Relaxed surfaces of LiVO4H2 (P21/m)

Miller indices refer to the conventional cell with roughly a = 6.3 Å, b = 3.6 Å, c = 6.4 Å, beta = 102.9°. A slab's termination, or an adsorbate's site, needn't be the most stable one. Unless it was free, the lattice is the bulk crystal's, which may come from another functional.

A (100) slab (8 H, 4 Li, 16 O and 4 V atoms), relaxed in r2SCAN+rVV10:
32
Lattice="3.6267 0 0 0 6.4013 0 0 0 26.1778" pbc="T T F"
O 2.72 2.313 7.641
Li 0.907 2.937 7.647
O 0.907 4.466 8.742
H 0.141 5.094 8.73
H 1.672 5.094 8.73
O 2.72 6.308 8.678
V 2.72 1.497 9.097
O 0.907 1.774 9.523
O 2.72 3.209 10.386
V 0.907 3.423 10.874
H 1.962 6.299 11.345
H 3.478 6.299 11.345
O 2.72 0.527 11.353
O 0.907 4.983 11.489
O 0.907 2.528 12.26
Li 2.72 1.914 12.754
Li 0.907 4.488 13.424
O 2.72 3.873 13.917
O 2.72 1.418 14.689
H 0.149 0.102 14.832
H 1.664 0.102 14.832
O 0.907 5.874 14.825
V 2.72 2.978 15.304
O 0.907 3.192 15.792
O 2.72 4.627 16.655
V 0.907 4.904 17.081
H 1.955 1.307 17.448
H 3.485 1.307 17.448
O 2.72 1.936 17.435
O 0.907 0.094 17.5
Li 2.72 3.465 18.53
O 0.907 4.088 18.537

A (10-1) slab (12 H, 6 Li, 24 O and 6 V atoms), relaxed in r2SCAN+rVV10:
48
Lattice="3.6267 0 0 0 7.9308 0 0 0 28.0108" pbc="T T F"
O 0.907 6.084 7.297
O 2.72 4.307 7.628
O 0.907 2.412 7.728
H 0.137 6.576 7.652
H 1.676 6.576 7.652
Li 2.72 1.717 7.984
V 0.907 4.07 7.988
O 2.72 7.635 8.591
O 0.907 4.263 9.653
O 2.72 1.817 10.026
V 2.72 0.16 10.194
H 1.959 5.333 10.346
H 3.481 5.333 10.346
Li 0.907 2.502 10.414
O 0.907 7.874 10.665
O 2.72 5.805 10.765
O 2.72 0.207 12.35
O 0.907 2.278 12.336
Li 2.72 5.508 12.749
H 0.143 2.709 12.793
H 1.67 2.709 12.793
V 0.907 7.884 12.8
O 0.907 6.242 12.953
O 2.72 3.712 13.597
O 0.907 0.433 14.414
O 2.72 5.834 15.057
H 1.957 1.436 15.218
H 3.483 1.436 15.218
V 2.72 4.192 15.211
Li 0.907 6.568 15.261
O 2.72 1.867 15.674
O 0.907 3.939 15.661
O 0.907 6.271 17.246
O 2.72 4.202 17.346
Li 2.72 1.643 17.597
H 0.146 6.743 17.664
H 1.668 6.743 17.664
V 0.907 3.985 17.817
O 0.907 2.328 17.985
O 2.72 7.813 18.358
O 0.907 4.441 19.419
V 2.72 0.075 20.023
Li 0.907 2.428 20.027
O 2.72 1.733 20.282
H 1.951 5.5 20.359
H 3.489 5.5 20.359
O 0.907 7.769 20.383
O 2.72 5.993 20.714

A (101) slab (12 H, 6 Li, 24 O and 6 V atoms), relaxed in r2SCAN+rVV10 with the first 16 atoms held:
48
Lattice="3.6267 0 0 0 9.9553 0 0 0 26.0319" pbc="T T F"
O 2.72 3.546 11.245
O 2.72 9.236 11.289
Li 2.72 1.253 11.572
H 1.959 8.752 11.69
H 3.481 8.752 11.69
O 0.907 7.861 12.651
V 2.72 3.701 12.886
O 2.72 5.808 12.89
O 0.907 4.147 13.142
V 0.907 6.255 13.146
O 2.72 2.094 13.381
H 0.146 1.203 14.342
H 1.667 1.203 14.342
Li 0.907 8.702 14.46
O 0.907 0.72 14.743
O 0.907 6.41 14.787
O 2.72 8.254 7.124
O 2.72 4.506 7.523
Li 2.72 6.372 7.629
H 1.971 3.924 7.77
H 3.469 3.924 7.77
O 0.907 2.797 8.575
V 2.72 8.691 8.682
O 2.72 0.803 8.816
O 0.907 9.199 8.931
V 0.907 1.238 9.187
O 2.72 7.147 9.382
H 0.146 6.242 10.366
H 1.667 6.242 10.366
Li 0.907 3.749 10.451
O 0.907 5.744 10.747
O 0.907 1.466 10.81
O 2.72 8.489 15.222
O 2.72 4.211 15.285
Li 2.72 6.206 15.581
H 1.959 3.713 15.666
H 3.481 3.713 15.666
O 0.907 2.809 16.65
V 2.72 8.718 16.845
O 2.72 0.756 17.1
O 0.907 9.152 17.216
V 0.907 1.264 17.35
O 2.72 7.158 17.457
H 0.158 6.031 18.262
H 1.656 6.031 18.262
Li 0.907 3.583 18.403
O 0.907 5.449 18.509
O 0.907 1.701 18.908

A (10-2) slab (16 H, 8 Li, 32 O and 8 V atoms), relaxed in r2SCAN+rVV10:
64
Lattice="3.6267 0 0 0 12.8402 0 0 0 26.5222" pbc="T T F"
O 0.901 2.152 7.321
Li 2.701 1.539 7.396
O 2.728 10.981 7.565
H 0.016 7.826 7.848
H 2.832 9.144 7.805
O 2.716 3.78 8.208
O 2.86 8.256 8.214
V 0.775 3.43 8.404
O 0.902 5.515 8.592
O 2.725 0.456 8.996
V 2.731 11.616 9.043
H 1.715 5.736 9.098
H 0.173 5.747 9.226
O 0.918 11.363 9.493
Li 0.918 0.848 9.919
O 0.859 2.785 9.952
Li 2.734 8.065 10.164
O 2.746 6.121 10.413
O 0.93 8.76 10.682
O 2.734 10.748 10.878
H 1.93 3.401 11.144
H 3.445 3.364 11.104
V 0.922 10.319 11.201
O 2.705 3.606 11.715
O 0.918 0.043 11.75
V 2.731 6.016 12.09
H 0.163 0.207 12.358
H 1.672 0.209 12.36
O 0.917 5.62 12.421
O 2.729 7.605 12.523
O 0.916 10.182 12.873
Li 0.916 8.197 13.032
Li 2.725 2.68 13.448
O 2.729 0.693 13.603
O 0.912 3.273 13.958
O 2.731 5.259 14.059
H 1.974 10.662 14.119
H 3.483 10.666 14.118
V 0.919 4.863 14.391
O 2.728 10.828 14.728
O 0.903 7.272 14.766
V 2.723 0.556 15.275
H 0.134 7.484 15.343
H 1.65 7.505 15.372
O 0.911 0.127 15.598
O 2.716 2.116 15.794
O 0.93 4.759 16.067
Li 0.911 2.813 16.305
O 2.698 8.085 16.53
Li 2.734 10.025 16.561
O 2.726 12.352 16.982
H 3.546 5.185 17.28
H 2.006 5.071 17.362
V 0.913 12.101 17.433
O 0.915 10.42 17.485
O 2.786 5.358 17.892
V 2.62 7.442 18.079
O 0.802 2.63 18.257
O 0.939 7.091 18.279
H 0.026 3.069 18.626
H 0.825 1.743 18.668
O 0.916 12.741 18.909
Li 0.918 9.337 19.084
O 2.746 8.723 19.159
